Relaxed structures from a DFT study of gaseous GaF3(NHMe2); name: (dimethylamine)trifluorogallium

They can include metastable forms and fragments. An ion may have rearranged or come apart. Learned potentials proposed many of the starting structures.

The neutral form of GaF3(NHMe2) (2 C, 3 F, 1 Ga, 7 H and 1 N atoms, singlet), relaxed in ωB97X-D3(BJ):
14
pbc="F F F"
Ga -1.755 -0.193 -0.093
F -1.552 -0.796 -1.741
F -2.211 -1.391 1.121
F -2.476 1.411 0.062
C 0.74 1.196 -0.506
N 0.173 0.178 0.407
C 0.944 -1.085 0.411
H 0.132 2.108 -0.445
H 1.786 1.42 -0.246
H 0.691 0.806 -1.532
H 0.156 0.556 1.351
H 0.48 -1.784 1.12
H 1.994 -0.905 0.688
H 0.899 -1.522 -0.596

The cation of GaF3(NHMe2) (2 C, 3 F, 1 Ga, 7 H and 1 N atoms, charge +1, doublet), relaxed in ωB97X-D3(BJ):
14
pbc="F F F"
Ga -3.604 -0.277 0.241
F -4.313 0.821 -0.866
F -4.291 -1.385 1.349
F -1.829 -0.244 0.221
C 1.344 1.057 -0.943
N 0.866 0.05 -0.043
C 1.731 -0.801 0.72
H 0.544 1.366 -1.627
H 1.669 1.931 -0.343
H 2.228 0.685 -1.487
H -0.155 -0.072 0.065
H 1.739 -1.801 0.24
H 1.318 -0.931 1.733
H 2.752 -0.4 0.742

The anion of GaF3(NHMe2) (2 C, 3 F, 1 Ga, 7 H and 1 N atoms, charge -1, doublet), relaxed in ωB97X-D3(BJ):
14
pbc="F F F"
Ga -1.455 -2.138 -1.323
F -2.269 -0.526 -0.99
F -0.379 -2.428 0.123
F -0.357 -1.858 -2.75
C 0.061 0.674 1.642
N -0.079 1.155 0.275
C 1.048 0.748 -0.555
H 0.928 1.163 2.124
H -0.837 0.941 2.223
H 0.201 -0.424 1.705
H -0.92 0.742 -0.121
H 0.849 1.013 -1.604
H 1.249 -0.341 -0.517
H 1.962 1.282 -0.233

The neutral form of GaF2(NHMe2) (2 C, 2 F, 1 Ga, 7 H and 1 N atoms, doublet), relaxed in ωB97X-D3(BJ):
13
pbc="F F F"
Ga -0.332 -2.005 -0.093
F 1.325 -1.927 -0.788
F -1.597 -1.973 -1.367
C -0.259 0.78 -0.954
N -0.413 0.056 0.327
C 0.615 0.432 1.315
H -0.289 1.871 -0.796
H 0.705 0.496 -1.396
H -1.061 0.47 -1.636
H -1.336 0.253 0.704
H 0.618 1.52 1.496
H 0.427 -0.096 2.26
H 1.595 0.123 0.928

The cation of GaF2(NHMe2) (2 C, 2 F, 1 Ga, 7 H and 1 N atoms, charge +1, singlet), relaxed in ωB97X-D3(BJ):
13
pbc="F F F"
Ga -1.663 0.344 -0.754
F -1.591 0.758 -2.412
F -2.915 -0.138 0.305
C 1.161 -0.06 -0.846
N 0.093 0.393 0.109
C 0.092 -0.391 1.389
H 1.132 0.564 -1.749
H 2.142 0.024 -0.359
H 0.977 -1.109 -1.115
H 0.297 1.366 0.346
H -0.683 0.002 2.059
H -0.122 -1.444 1.163
H 1.08 -0.311 1.863

The anion of GaF2(NHMe2) (2 C, 2 F, 1 Ga, 7 H and 1 N atoms, charge -1, singlet), relaxed in ωB97X-D3(BJ):
13
pbc="F F F"
Ga 2.014 1.176 -2.461
F 2.056 -0.33 -1.343
F 0.442 1.908 -1.704
C 0.171 0.242 1.448
N -0.866 0.32 0.428
C -1.094 -0.978 -0.193
H 0.376 1.25 1.842
H 1.122 -0.179 1.064
H -0.176 -0.384 2.292
H -0.529 0.953 -0.299
H -1.825 -0.872 -1.011
H -0.17 -1.425 -0.61
H -1.521 -1.68 0.548
